Relaxed point defects in MgZn3Te4 (I-42m)

Each is one defect in a periodic cell, named by the atoms that it adds and removes. Nearby atoms may have rearranged, and its site needn't be the most stable one. Unless it was free, the lattice is the bulk crystal's, which may come from another functional.

One Te vacancy (Mg6Te23Zn18, charge +2), relaxed in r2SCAN+rVV10:
47
Lattice="3.0901 -9.2702 -6.1591 3.0901 9.2702 -6.1591 9.2702 -3.0901 6.1591" pbc="T T T"
Zn 6.215 -3.152 -9.232
Te 4.735 -1.447 -7.823
Te 7.664 -4.724 -7.73
Te 10.89 -1.531 -7.695
Te 4.653 4.704 -7.71
Zn 6.145 -6.22 -6.198
Mg 9.25 -3.142 -6.157
Zn 5.829 -0.341 -5.8
Te 7.684 -7.629 -4.58
Te 4.732 -4.657 -4.6
Te 10.892 -4.682 -4.577
Te 13.833 -1.53 -4.598
Te 10.9 1.423 -4.558
Te 7.598 4.708 -4.563
Te 4.661 7.649 -4.602
Te 7.712 -1.51 -4.544
Te 4.661 1.536 -4.545
Zn 2.724 -5.777 -3.474
Zn 6.576 -9.636 -3.45
Zn 9.337 -6.189 -3.078
Zn 12.296 -3.049 -3.063
Zn 3.049 0.002 -3.079
Zn 9.274 6.157 -3.077
Zn 6.166 -3.058 -3.034
Zn 9.253 0.024 -3.03
Zn 6.197 3.068 -3.032
Te 10.79 -7.784 -1.597
Te 7.793 -4.591 -1.639
Te 4.575 -1.564 -1.589
Te 10.724 -1.601 -1.569
Te 1.574 1.603 -1.613
Te 7.803 1.621 -1.563
Te 10.768 4.575 -1.602
Mg 12.388 -6.143 -0.06
Zn 9.309 -9.256 -0.039
Zn 3.101 -3.06 -0.049
Zn 9.25 -3.102 0.002
Mg 6.206 0.013 -0.008
Mg 12.312 -0.017 -0.005
Zn 9.302 3.11 0.007
Mg 6.489 -5.878 0.333
Te 10.767 -4.59 1.558
Te 7.762 -1.617 1.582
Te 10.769 1.61 1.583
Zn 9.266 0.002 3.037
Zn 9.272 -6.16 3.066
Mg 9.281 -3.083 6.117

One Te vacancy (Mg6Te23Zn18, charge -2), relaxed in r2SCAN+rVV10:
47
Lattice="3.0901 -9.2702 -6.1591 3.0901 9.2702 -6.1591 9.2702 -3.0901 6.1591" pbc="T T T"
Zn 6.167 -2.966 -9.222
Te 10.699 -1.298 -7.852
Te 7.718 -4.591 -7.754
Te 4.837 4.456 -7.825
Te 4.943 -1.242 -7.644
Zn 6.244 -6.086 -6.194
Mg 3.227 -2.955 -6.236
Zn 12.299 -0.008 -6.206
Zn 6.915 0.681 -6.183
Mg 8.815 2.585 -6.246
Zn 6.108 6.079 -6.191
Mg 9.325 -2.974 -6.135
Mg 3.137 3.08 -6.126
Te 7.656 -7.652 -4.607
Te 4.685 -4.678 -4.616
Te 13.83 -1.485 -4.618
Te 4.712 1.462 -4.551
Te 10.832 1.454 -4.555
Te 7.676 4.641 -4.609
Te 4.694 7.693 -4.626
Te 10.874 -4.651 -4.536
Te 7.657 -1.503 -4.515
Zn 3.704 -6.864 -3.259
Zn 5.455 -8.591 -3.229
Zn 9.224 -6.162 -3.075
Zn 6.206 -3.156 -3.062
Zn 3.079 0.016 -3.078
Zn 6.143 3.105 -3.084
Zn 12.447 -3.108 -3.024
Zn 9.301 -0.101 -3.031
Zn 12.427 2.932 -3.035
Zn 9.134 6.233 -3.047
Te 10.793 -7.721 -1.573
Te 4.549 -1.642 -1.581
Te 1.59 1.624 -1.565
Te 7.776 1.58 -1.572
Te 10.725 4.542 -1.641
Te 7.586 -4.802 -1.48
Te 10.746 -1.695 -1.482
Zn 9.157 -3.234 0.023
Mg 6.146 -0.022 -0.005
Zn 9.243 3.099 0.018
Mg 12.299 6.14 -0.037
Te 10.755 -4.64 1.604
Te 7.751 -1.617 1.602
Te 10.782 1.636 1.598
Zn 9.269 0.02 3.071

One Te vacancy (Mg6Te23Zn18, charge -3, atomic moments summing to 0.5 μB), loosely relaxed in r2SCAN+rVV10:
47
Lattice="3.0901 -9.2702 -6.1591 3.0901 9.2702 -6.1591 9.2702 -3.0901 6.1591" pbc="T T T"
Zn 6.195 -2.941 -9.251
Zn 6.722 2.395 -9.23
Te 10.773 -1.404 -7.887
Te 7.712 -4.608 -7.777
Te 4.807 4.53 -7.772
Te 4.898 -1.26 -7.669
Mg 8.844 2.417 -6.493
Zn 6.776 0.718 -6.333
Zn 6.237 -6.079 -6.174
Mg 3.228 -2.972 -6.222
Mg 9.316 -2.981 -6.156
Zn 12.289 -0.048 -6.23
Mg 15.41 -3.14 -6.129
Mg 3.119 3.085 -6.128
Zn 6.102 6.14 -6.109
Te 7.725 4.555 -4.701
Te 7.668 -7.646 -4.622
Te 4.663 -4.683 -4.601
Te 10.877 -4.659 -4.558
Te 7.637 -1.491 -4.554
Te 13.825 -1.464 -4.62
Te 10.825 1.468 -4.609
Te 4.66 1.457 -4.539
Te 4.76 7.798 -4.515
Zn 9.217 -6.159 -3.101
Zn 6.215 -3.155 -3.093
Zn 12.441 -3.09 -3.061
Zn 9.297 -0.083 -3.092
Zn 6.157 3.108 -3.133
Zn 9.164 6.128 -3.08
Zn 3.059 0.017 -3.048
Zn 12.417 2.928 -3.044
Zn 5.609 -8.378 -2.787
Te 10.778 -7.714 -1.57
Te 4.555 -1.64 -1.576
Te 7.777 1.571 -1.595
Te 10.768 4.525 -1.613
Te 7.608 -4.785 -1.5
Te 10.738 -1.678 -1.515
Te 1.571 1.618 -1.535
Zn 9.161 -3.222 0.006
Mg 6.148 -0.014 -0.005
Zn 9.249 3.076 0.002
Te 10.75 -4.636 1.598
Te 7.754 -1.627 1.596
Te 10.769 1.629 1.616
Zn 9.247 0.006 3.1

One Mg vacancy (Mg5Te24Zn18, charge -2), relaxed in r2SCAN+rVV10:
47
Lattice="3.0901 -9.2702 -6.1591 3.0901 9.2702 -6.1591 9.2702 -3.0901 6.1591" pbc="T T T"
Zn 6.265 -3.028 -9.324
Zn 9.218 -0.103 -9.298
Zn 6.074 3.027 -9.306
Te 7.66 -4.69 -7.759
Te 4.683 -1.499 -7.772
Te 7.667 1.486 -7.767
Te 4.696 4.697 -7.755
Te 10.884 -1.49 -7.746
Zn 6.116 -6.246 -6.256
Mg 3.093 -3.09 -6.161
Mg 9.288 -3.104 -6.178
Zn 6.166 -0.001 -6.189
Mg 3.092 3.12 -6.16
Mg 9.257 3.07 -6.158
Zn 12.43 -0.062 -6.09
Zn 6.116 6.233 -6.089
Te 13.978 -1.626 -4.719
Te 4.573 7.793 -4.712
Te 7.646 -7.677 -4.587
Te 4.684 -4.718 -4.586
Te 10.88 -4.692 -4.574
Te 7.666 -1.5 -4.586
Te 4.68 1.487 -4.576
Te 10.883 1.488 -4.569
Te 7.686 4.707 -4.568
Zn 12.423 -3.005 -3.158
Zn 9.274 -6.205 -3.098
Zn 6.148 -3.099 -3.086
Zn 9.26 0.009 -3.079
Zn 6.186 3.099 -3.093
Zn 3.016 0.085 -3.014
Zn 12.267 3.149 -2.991
Zn 9.343 6.09 -2.979
Te 10.766 -7.793 -1.584
Te 7.781 -4.586 -1.585
Te 4.566 -1.594 -1.583
Te 10.77 -1.598 -1.59
Te 7.786 1.613 -1.571
Te 1.463 1.459 -1.449
Te 10.905 4.712 -1.422
Zn 9.344 3.156 -0.059
Zn 9.278 -3.089 0.025
Mg 6.182 -0.012 0.014
Te 10.761 -4.594 1.604
Te 7.785 -1.605 1.61
Te 10.758 1.604 1.595
Zn 9.369 -0.059 3.149

One Mg vacancy (Mg5Te24Zn18, charge -1, atomic moments summing to 0.7 μB), relaxed in r2SCAN+rVV10:
47
Lattice="3.0901 -9.2702 -6.1591 3.0901 9.2702 -6.1591 9.2702 -3.0901 6.1591" pbc="T T T"
Zn 6.221 -3.037 -9.313
Zn 9.232 -0.05 -9.299
Zn 6.121 3.041 -9.299
Te 7.655 -4.688 -7.766
Te 4.674 -1.505 -7.755
Te 10.879 -1.505 -7.765
Te 4.681 4.691 -7.768
Te 7.665 1.483 -7.747
Zn 6.115 -6.239 -6.262
Mg 9.278 -3.106 -6.173
Zn 6.159 -0.01 -6.175
Mg 3.09 3.111 -6.158
Mg 9.266 3.078 -6.161
Zn 6.132 6.222 -6.153
Zn 12.412 -0.06 -6.134
Te 13.964 -1.607 -4.681
Te 4.596 7.77 -4.677
Te 7.658 -7.664 -4.592
Te 4.694 -4.713 -4.586
Te 10.88 -4.698 -4.573
Te 7.663 -1.503 -4.58
Te 4.677 1.487 -4.569
Te 10.893 1.479 -4.562
Te 7.673 4.72 -4.566
Zn 9.275 -6.201 -3.096
Zn 6.155 -3.102 -3.083
Zn 12.415 -3.033 -3.143
Zn 9.259 0.003 -3.082
Zn 6.181 3.098 -3.096
Zn 3.007 0.098 -3.017
Zn 12.269 3.164 -3.007
Zn 9.362 6.1 -3.013
Te 10.769 -7.801 -1.583
Te 7.788 -4.583 -1.583
Te 4.568 -1.582 -1.589
Te 10.774 -1.597 -1.597
Te 7.789 1.616 -1.578
Te 1.455 1.444 -1.414
Te 10.899 4.713 -1.41
Zn 9.336 3.149 -0.06
Mg 12.35 -6.185 0.012
Zn 9.29 -3.091 0.012
Mg 6.19 -0.006 0.008
Te 10.758 -4.583 1.611
Te 7.799 -1.601 1.6
Te 10.747 1.592 1.6
Zn 9.367 -0.074 3.151

One Zn vacancy (Mg6Te24Zn17, charge -1, atomic moments summing to 0.6 μB), relaxed in r2SCAN+rVV10:
47
Lattice="3.0901 -9.2702 -6.1591 3.0901 9.2702 -6.1591 9.2702 -3.0901 6.1591" pbc="T T T"
Zn 6.165 -3.064 -9.245
Zn 9.231 0.039 -9.217
Te 7.673 -4.685 -7.764
Te 10.87 -1.484 -7.753
Te 7.611 1.527 -7.795
Te 4.759 4.642 -7.812
Te 4.667 -1.501 -7.727
Mg 9.272 -3.095 -6.169
Zn 6.228 0.02 -6.203
Mg 9.237 3.048 -6.204
Mg 3.14 3.137 -6.21
Zn 6.101 6.175 -6.216
Zn 6.132 -6.073 -6.123
Mg 3.173 -3.163 -6.085
Mg 15.363 -3.008 -6.094
Zn 12.416 -0.092 -6.108
Te 7.662 -7.661 -4.582
Te 10.864 -4.705 -4.57
Te 7.678 -1.491 -4.576
Te 4.686 1.481 -4.586
Te 10.889 1.496 -4.589
Te 7.662 4.706 -4.611
Te 4.671 7.694 -4.585
Te 4.624 -4.805 -4.442
Te 13.921 -1.387 -4.436
Zn 6.13 -3.132 -3.164
Zn 12.411 -3.057 -3.168
Zn 9.262 -6.194 -3.062
Zn 3.073 0.006 -3.071
Zn 9.299 0.002 -3.1
Zn 6.183 3.1 -3.116
Zn 9.259 6.164 -3.094
Zn 12.401 3.058 -3.039
Te 7.773 -4.573 -1.584
Te 4.586 -1.599 -1.59
Te 10.779 -1.605 -1.592
Te 1.599 1.605 -1.552
Te 7.777 1.595 -1.603
Te 10.765 4.589 -1.575
Te 10.763 -7.784 -1.546
Zn 9.29 -3.097 -0.018
Mg 6.173 -0.003 -0.004
Zn 9.263 3.085 -0.01
Te 10.766 -4.593 1.581
Te 7.79 -1.605 1.585
Te 10.759 1.591 1.578
Zn 9.273 -0.002 3.105

One interstitial Te atom (Mg6Te25Zn18, charge -2), loosely relaxed in r2SCAN+rVV10:
49
Lattice="3.0901 -9.2702 -6.1591 3.0901 9.2702 -6.1591 9.2702 -3.0901 6.1591" pbc="T T T"
Zn 9.127 -0.262 -9.211
Zn 6.032 -3.417 -9.082
Te 4.774 -1.513 -7.663
Te 10.963 -1.509 -7.725
Te 7.729 1.444 -7.687
Te 4.706 4.598 -7.722
Te 7.734 -4.81 -7.609
Zn 5.841 -6.168 -6.427
Mg 9.356 -3.095 -6.125
Zn 6.23 0.011 -6.09
Mg 3.072 3.075 -6.075
Zn 6.164 6.112 -6.099
Mg 3.409 -2.881 -5.705
Te 6.229 -8.471 -5.401
Te 14.063 -1.514 -4.624
Te 7.713 4.618 -4.557
Te 11.084 -4.518 -4.537
Te 7.751 -1.49 -4.536
Te 10.943 1.439 -4.526
Te 4.683 1.455 -4.507
Te 4.897 -4.75 -4.445
Te 4.464 7.253 -4.436
Te 9.258 -8.007 -3.958
Zn 3.177 -6.203 -3.063
Zn 12.589 -2.992 -3.062
Zn 6.229 3.037 -3.056
Zn 6.305 -3.078 -3.017
Zn 9.33 -0.001 -3.013
Zn 2.892 0.169 -2.966
Zn 12.364 3.073 -2.994
Zn 9.827 -5.922 -2.717
Te 1.155 1.901 -2.025
Te 4.477 -1.704 -1.714
Te 7.847 -4.663 -1.605
Te 10.849 -1.646 -1.566
Te 7.822 1.579 -1.551
Te 10.892 4.681 -1.516
Te 11.114 -7.534 -1.033
Mg 5.914 0.022 -0.125
Zn 9.428 -9.226 0.009
Mg 6.272 -6.234 0.03
Zn 9.347 -3.234 -0.043
Mg 0.475 0.074 0.016
Zn 9.348 3.18 -0.023
Te 7.666 -1.823 1.249
Te 10.61 1.54 1.556
Te 10.751 -4.558 1.7
Zn 8.546 0.311 2.71
Zn 6.277 -3.118 3.036

One interstitial Te atom (Mg6Te25Zn18, charge -1, atomic moments summing to 0.6 μB), loosely relaxed in r2SCAN+rVV10:
49
Lattice="3.0901 -9.2702 -6.1591 3.0901 9.2702 -6.1591 9.2702 -3.0901 6.1591" pbc="T T T"
Zn 9.071 -0.273 -9.186
Zn 6.23 3.072 -9.2
Zn 6.037 -3.361 -9.127
Te 4.778 -1.491 -7.694
Te 10.918 -1.525 -7.723
Te 7.72 1.456 -7.695
Te 4.701 4.619 -7.706
Te 7.712 -4.78 -7.647
Zn 5.868 -6.142 -6.411
Mg 9.323 -3.104 -6.119
Zn 6.233 0.014 -6.093
Mg 3.076 3.081 -6.07
Zn 6.205 6.111 -6.126
Mg 3.383 -2.94 -5.843
Te 6.425 -8.394 -5.335
Te 14.042 -1.502 -4.625
Te 7.718 4.623 -4.557
Te 4.842 -4.75 -4.461
Te 11.07 -4.525 -4.547
Te 7.742 -1.483 -4.539
Te 10.944 1.441 -4.526
Te 4.689 1.455 -4.521
Te 4.5 7.293 -4.491
Te 9.097 -7.995 -3.895
Zn 6.281 -3.084 -3.059
Zn 12.567 -2.986 -3.067
Zn 6.208 3.05 -3.066
Zn 9.325 -0.001 -3.019
Zn 2.977 0.081 -3.001
Zn 12.372 3.074 -2.998
Zn 9.722 -5.843 -2.759
Te 1.269 1.792 -1.959
Te 4.532 -1.696 -1.686
Te 10.848 -1.628 -1.564
Te 7.828 1.607 -1.564
Te 7.825 -4.582 -1.548
Te 10.885 4.667 -1.52
Te 11.037 -7.609 -1.171
Mg 6.055 -0.009 -0.126
Zn 9.371 -9.268 0.012
Mg 6.271 -6.236 0.033
Zn 9.389 -3.18 0
Mg 0.403 0.051 0.026
Zn 9.345 3.173 -0.021
Te 7.711 -1.781 1.361
Te 10.597 1.533 1.579
Te 10.785 -4.61 1.665
Zn 8.651 0.222 2.818
Zn 6.242 -3.132 3.075

One interstitial Mg atom (Mg7Te24Zn18, charge +2), relaxed in r2SCAN+rVV10:
49
Lattice="3.0901 -9.2702 -6.1591 3.0901 9.2702 -6.1591 9.2702 -3.0901 6.1591" pbc="T T T"
Zn 9.229 0.032 -9.239
Zn 6.314 -2.954 -9.103
Te 4.696 4.73 -7.77
Te 7.668 -4.679 -7.693
Te 4.683 -1.485 -7.692
Te 10.836 -1.449 -7.744
Te 7.656 1.515 -7.743
Zn 6.224 0.021 -6.164
Zn 12.332 0.006 -6.152
Zn 6.154 6.193 -6.158
Zn 6.135 -6.157 -6.135
Mg 9.285 -3.059 -6.141
Mg 15.431 -3.059 -6.14
Mg 3.249 3.103 -6.149
Te 4.676 -4.669 -4.565
Te 10.858 -4.677 -4.551
Te 7.654 -1.5 -4.567
Te 13.853 -1.439 -4.575
Te 10.861 1.51 -4.578
Te 7.66 4.686 -4.599
Te 4.688 7.698 -4.588
Te 7.623 -7.617 -4.537
Te 4.699 1.439 -4.549
Zn 12.511 -3.172 -3.192
Zn 9.254 0.015 -3.174
Zn 6.039 3.205 -3.188
Zn 3.099 -6.153 -3.069
Zn 9.255 -6.17 -3.057
Zn 6.166 -3.095 -3.08
Zn 3.06 -0.006 -3.055
Zn 12.338 3.092 -3.089
Zn 9.113 6.093 -2.953
Te 10.728 -7.759 -1.559
Te 7.769 -4.563 -1.59
Te 4.549 -1.622 -1.598
Te 10.803 -1.595 -1.594
Te 1.599 1.602 -1.566
Te 7.726 1.627 -1.585
Te 10.767 4.601 -1.586
Mg 6.184 -6.183 -0.018
Mg 12.333 -6.182 0.033
Zn 9.266 -3.157 0.002
Mg 5.995 0.014 0.021
Mg 9.264 0.013 0.014
Zn 9.276 3.183 0.011
Te 10.742 -4.568 1.606
Te 7.718 -1.604 1.609
Te 10.805 1.626 1.629
Zn 9.243 0.005 3.199

Te in place of one Mg atom (Mg5Te25Zn18, charge +2), loosely relaxed in r2SCAN+rVV10:
48
Lattice="3.0901 -9.2702 -6.1591 3.0901 9.2702 -6.1591 9.2702 -3.0901 6.1591" pbc="T T T"
Zn 6.097 -3.138 -9.19
Te 7.658 -4.706 -7.753
Te 4.691 -1.478 -7.747
Te 10.849 -1.508 -7.742
Te 7.656 1.479 -7.735
Te 4.684 4.676 -7.731
Mg 3.096 -3.078 -6.158
Mg 3.091 3.054 -6.156
Te 3.096 -9.259 -6.15
Zn 6.234 -6.126 -6.059
Mg 9.24 -3.098 -6.149
Zn 6.189 -0.021 -6.143
Te 7.693 -7.681 -4.572
Te 4.686 -4.665 -4.568
Te 10.845 -4.696 -4.578
Te 7.668 -1.498 -4.57
Te 4.703 1.48 -4.578
Te 10.86 1.483 -4.57
Te 7.666 4.669 -4.564
Te 13.7 -1.353 -4.478
Te 4.82 7.52 -4.462
Zn 9.248 -6.168 -3.069
Zn 6.198 -3.093 -3.074
Zn 3.15 -0.074 -3.134
Zn 9.261 -0.021 -3.087
Zn 6.171 3.073 -3.075
Zn 6.223 -9.201 -3.034
Zn 3.157 -6.136 -3.04
Zn 12.291 -3.157 -3.035
Te 1.727 1.731 -1.699
Te 10.653 4.471 -1.69
Te 10.759 -7.749 -1.587
Te 7.775 -4.582 -1.584
Te 4.609 -1.596 -1.582
Te 10.749 -1.6 -1.587
Te 7.799 1.608 -1.609
Zn 9.205 -9.202 -0.095
Zn 3.168 -3.143 -0.071
Mg 6.185 -6.18 -0.012
Zn 9.267 -3.105 -0.023
Mg 6.205 0.014 -0.01
Zn 9.208 3.04 0.07
Te 10.757 -4.573 1.576
Te 7.786 -1.612 1.562
Te 10.757 1.574 1.577
Zn 9.343 -6.231 3.015
Zn 6.124 -3.015 3.009
Zn 9.176 0.038 3.033

Te in place of one Mg atom (Mg5Te25Zn18, charge +1, atomic moments summing to 0.6 μB), loosely relaxed in r2SCAN+rVV10:
48
Lattice="3.0901 -9.2702 -6.1591 3.0901 9.2702 -6.1591 9.2702 -3.0901 6.1591" pbc="T T T"
Zn 6.088 -3.172 -9.191
Zn 9.292 -0.028 -9.222
Zn 6.157 3.115 -9.222
Te 4.681 -1.491 -7.754
Te 7.654 1.469 -7.799
Te 7.703 -4.679 -7.748
Te 10.885 -1.507 -7.738
Te 4.666 4.686 -7.73
Zn 6.198 -0.003 -6.184
Mg 9.251 3.063 -6.197
Zn 6.232 -6.131 -6.136
Mg 9.273 -3.071 -6.145
Te 3.453 -8.915 -5.801
Te 7.649 -7.698 -4.583
Te 4.671 -4.707 -4.581
Te 10.84 -4.723 -4.595
Te 7.654 -1.493 -4.581
Te 4.713 1.479 -4.599
Te 10.83 1.511 -4.561
Te 7.696 4.648 -4.568
Te 13.602 -1.336 -4.451
Te 4.845 7.416 -4.455
Zn 3.135 -0.083 -3.175
Zn 9.234 -6.184 -3.087
Zn 6.179 -3.104 -3.091
Zn 9.248 -0.012 -3.085
Zn 6.185 3.069 -3.079
Zn 12.348 3.087 -3.072
Zn 9.272 6.161 -3.076
Zn 12.262 -3.173 -3.039
Te 1.762 1.764 -1.8
Te 10.751 -7.759 -1.596
Te 7.759 -4.595 -1.596
Te 4.593 -1.601 -1.602
Te 10.724 -1.612 -1.577
Te 7.784 1.595 -1.591
Te 10.76 4.576 -1.58
Zn 9.182 -9.176 -0.071
Zn 3.185 -3.185 -0.082
Mg 12.36 -6.18 -0.003
Zn 9.245 -3.112 -0.011
Mg 6.182 0.001 -0.009
Mg 12.349 -0.033 0
Zn 9.264 3.094 -0.016
Te 10.731 -4.606 1.569
Te 7.748 -1.634 1.563
Te 10.732 1.578 1.557
Zn 9.16 0.028 3.001

Mg in place of one Te atom (Mg7Te23Zn18, charge +4), loosely relaxed in r2SCAN+rVV10:
48
Lattice="3.0901 -9.2702 -6.1591 3.0901 9.2702 -6.1591 9.2702 -3.0901 6.1591" pbc="T T T"
Mg 6.262 0.054 -9.285
Zn 6.227 -3.246 -9.187
Te 7.722 -4.696 -7.67
Te 4.733 -1.466 -7.681
Te 10.915 -1.523 -7.67
Te 4.65 4.743 -7.67
Zn 6.17 -6.177 -6.176
Mg 9.29 -3.114 -6.096
Mg 3.078 3.089 -6.107
Mg 3.045 -3.108 -6.048
Zn 5.869 -0.331 -5.607
Te 7.708 -7.566 -4.552
Te 13.863 -1.486 -4.589
Te 4.704 7.662 -4.598
Te 10.93 -4.669 -4.547
Te 4.788 -4.626 -4.541
Te 7.777 -1.506 -4.468
Te 10.949 1.433 -4.489
Te 4.696 1.583 -4.484
Te 7.627 4.742 -4.492
Zn 6.695 -9.606 -3.453
Zn 2.755 -5.671 -3.433
Zn 3.074 0.038 -3.051
Zn 9.348 -6.129 -3.037
Zn 6.219 -3.027 -2.958
Zn 12.226 -3.034 -3.012
Zn 9.286 0.04 -2.969
Zn 6.236 3.086 -2.972
Te 10.86 -7.73 -1.617
Te 7.817 -4.572 -1.573
Te 4.628 -1.493 -1.568
Te 1.633 1.669 -1.61
Te 10.742 4.578 -1.605
Te 10.755 -1.563 -1.505
Te 7.837 1.64 -1.53
Zn 9.176 -9.022 -0.197
Zn 3.335 -3.199 -0.18
Zn 9.266 -3.066 0.033
Mg 6.24 0.07 0.043
Zn 9.314 3.126 0.031
Mg 6.546 -5.837 0.432
Te 10.775 -4.532 1.612
Te 7.792 -1.571 1.596
Te 10.784 1.638 1.593
Zn 9.306 0.004 3.032
Zn 9.294 -6.107 3.093
Zn 6.237 -3.049 3.083
Mg 9.303 -3.07 5.943

Mg in place of one Te atom (Mg7Te23Zn18, charge -2), relaxed in r2SCAN+rVV10:
48
Lattice="3.0901 -9.2702 -6.1591 3.0901 9.2702 -6.1591 9.2702 -3.0901 6.1591" pbc="T T T"
Zn 6.142 -3.013 -9.282
Zn 6.451 3.002 -8.945
Mg 7.118 0.602 -8.332
Te 10.933 -1.598 -7.878
Te 7.661 -4.6 -7.746
Te 4.867 -1.271 -7.726
Te 4.653 4.722 -7.732
Mg 8.72 2.4 -6.693
Zn 6.178 -6.11 -6.162
Mg 3.201 -2.984 -6.231
Mg 9.289 -3 -6.152
Zn 12.294 -0.047 -6.229
Mg 15.357 -3.079 -6.108
Mg 3.108 3.083 -6.141
Zn 6.091 6.213 -6.07
Zn 6.834 0.698 -5.691
Te 7.668 4.537 -4.763
Te 7.808 -7.598 -4.724
Te 10.755 1.491 -4.707
Te 4.665 -4.643 -4.601
Te 10.913 -4.626 -4.586
Te 13.847 -1.349 -4.579
Te 7.672 -1.571 -4.437
Te 4.594 1.503 -4.445
Te 4.692 7.853 -4.447
Zn 12.315 2.992 -3.163
Zn 9.247 6.016 -3.208
Zn 9.275 -6.102 -3.118
Zn 12.44 -3.023 -3.119
Zn 9.357 -0.048 -3.093
Zn 6.149 3.164 -3.087
Zn 6.193 -3.194 -3.008
Zn 3.018 -0.019 -3.009
Zn 6.658 -8.523 -2.473
Te 10.769 -7.72 -1.593
Te 7.811 1.605 -1.643
Te 10.782 4.546 -1.622
Te 7.629 -4.803 -1.496
Te 10.766 -1.661 -1.534
Te 4.543 -1.633 -1.548
Te 1.544 1.612 -1.533
Mg 6.237 -0.026 -0.075
Zn 9.194 -3.212 -0.045
Zn 9.256 3.096 -0.024
Te 10.759 -4.618 1.566
Te 7.78 -1.645 1.554
Te 10.737 1.603 1.584
Zn 9.233 -0.002 3.084

Mg in place of one Te atom (Mg7Te23Zn18, charge -4), relaxed in r2SCAN+rVV10:
48
Lattice="3.0901 -9.2702 -6.1591 3.0901 9.2702 -6.1591 9.2702 -3.0901 6.1591" pbc="T T T"
Zn 6.122 -3.022 -9.308
Mg 6.912 0.735 -8.621
Te 7.642 -4.662 -7.801
Te 10.882 -1.585 -7.83
Te 4.601 4.708 -7.767
Te 4.715 -1.435 -7.739
Mg 8.757 2.539 -6.705
Zn 6.173 -6.167 -6.198
Mg 9.24 -3.047 -6.196
Mg 3.119 3.076 -6.154
Zn 12.236 -0.111 -6.109
Zn 6.073 6.09 -6.073
Mg 15.366 -3.131 -6.046
Zn 6.885 0.76 -5.979
Te 7.721 -7.667 -4.695
Te 4.677 -4.651 -4.68
Te 10.721 1.56 -4.686
Te 7.731 4.502 -4.713
Te 10.865 -4.662 -4.616
Te 7.65 -1.531 -4.545
Te 13.915 -1.373 -4.507
Te 4.603 1.445 -4.513
Te 4.728 7.73 -4.506
Zn 12.448 -3.078 -3.156
Zn 9.325 -0.046 -3.152
Zn 9.168 6.039 -3.151
Zn 9.228 -6.149 -3.145
Zn 6.222 -3.193 -3.104
Zn 12.251 3 -3.124
Zn 6.149 3.105 -3.14
Zn 3.024 -0.05 -3.044
Zn 6.451 -8.527 -2.338
Zn 3.844 -5.908 -2.287
Te 10.663 -7.812 -1.605
Te 4.536 -1.699 -1.588
Te 10.797 -1.62 -1.598
Te 1.509 1.55 -1.55
Te 7.775 1.552 -1.632
Te 10.741 4.567 -1.584
Te 7.706 -4.72 -1.525
Mg 12.35 -6.177 -0.118
Zn 9.252 -3.158 -0.089
Mg 6.163 -0.061 -0.07
Zn 9.231 3.061 -0.028
Te 7.747 -1.677 1.543
Te 10.724 -4.641 1.561
Te 10.703 1.548 1.579
Zn 9.181 -0.048 3.086

Mg in place of one Te atom (Mg7Te23Zn18, charge +1, atomic moments summing to 0.5 μB), relaxed in r2SCAN+rVV10:
48
Lattice="3.0901 -9.2702 -6.1591 3.0901 9.2702 -6.1591 9.2702 -3.0901 6.1591" pbc="T T T"
Zn 6.142 -3.074 -9.15
Mg 6.919 0.744 -8.566
Te 4.628 4.669 -7.759
Te 7.689 -4.639 -7.703
Te 10.922 -1.553 -7.725
Te 4.889 -1.258 -7.668
Mg 8.725 2.576 -6.343
Zn 6.135 -6.156 -6.224
Mg 3.145 -2.96 -6.211
Zn 6.168 6.134 -6.198
Mg 9.267 -3.073 -6.072
Mg 3.079 3.045 -6.111
Zn 6.683 0.393 -5.902
Te 7.634 4.612 -4.652
Te 7.718 -7.588 -4.637
Te 4.71 -4.612 -4.648
Te 13.814 -1.443 -4.581
Te 10.759 1.479 -4.644
Te 10.886 -4.671 -4.51
Te 4.716 1.499 -4.52
Te 4.646 7.756 -4.538
Te 7.696 -1.534 -4.428
Zn 6.626 -9.523 -3.398
Zn 3.101 -6.019 -3.173
Zn 12.29 3.054 -3.151
Zn 9.282 6.078 -3.155
Zn 3.072 -0.034 -3.106
Zn 9.246 -6.113 -3.001
Zn 6.175 -3.153 -2.984
Zn 12.354 -3.06 -3.025
Zn 9.343 -0.039 -3.011
Zn 6.165 3.124 -3.034
Te 10.803 -7.724 -1.591
Te 4.541 -1.604 -1.57
Te 1.59 1.611 -1.637
Te 7.817 1.623 -1.586
Te 10.753 4.55 -1.593
Te 7.557 -4.803 -1.466
Te 10.719 -1.679 -1.483
Mg 6.208 0.005 -0.056
Zn 9.256 -9.167 -0.038
Zn 9.126 -3.215 0.004
Zn 9.257 3.104 0.039
Te 10.726 -4.608 1.572
Te 7.747 -1.606 1.577
Te 10.785 1.639 1.603
Zn 9.255 0.022 3.039
Mg 9.215 -3.026 6.084
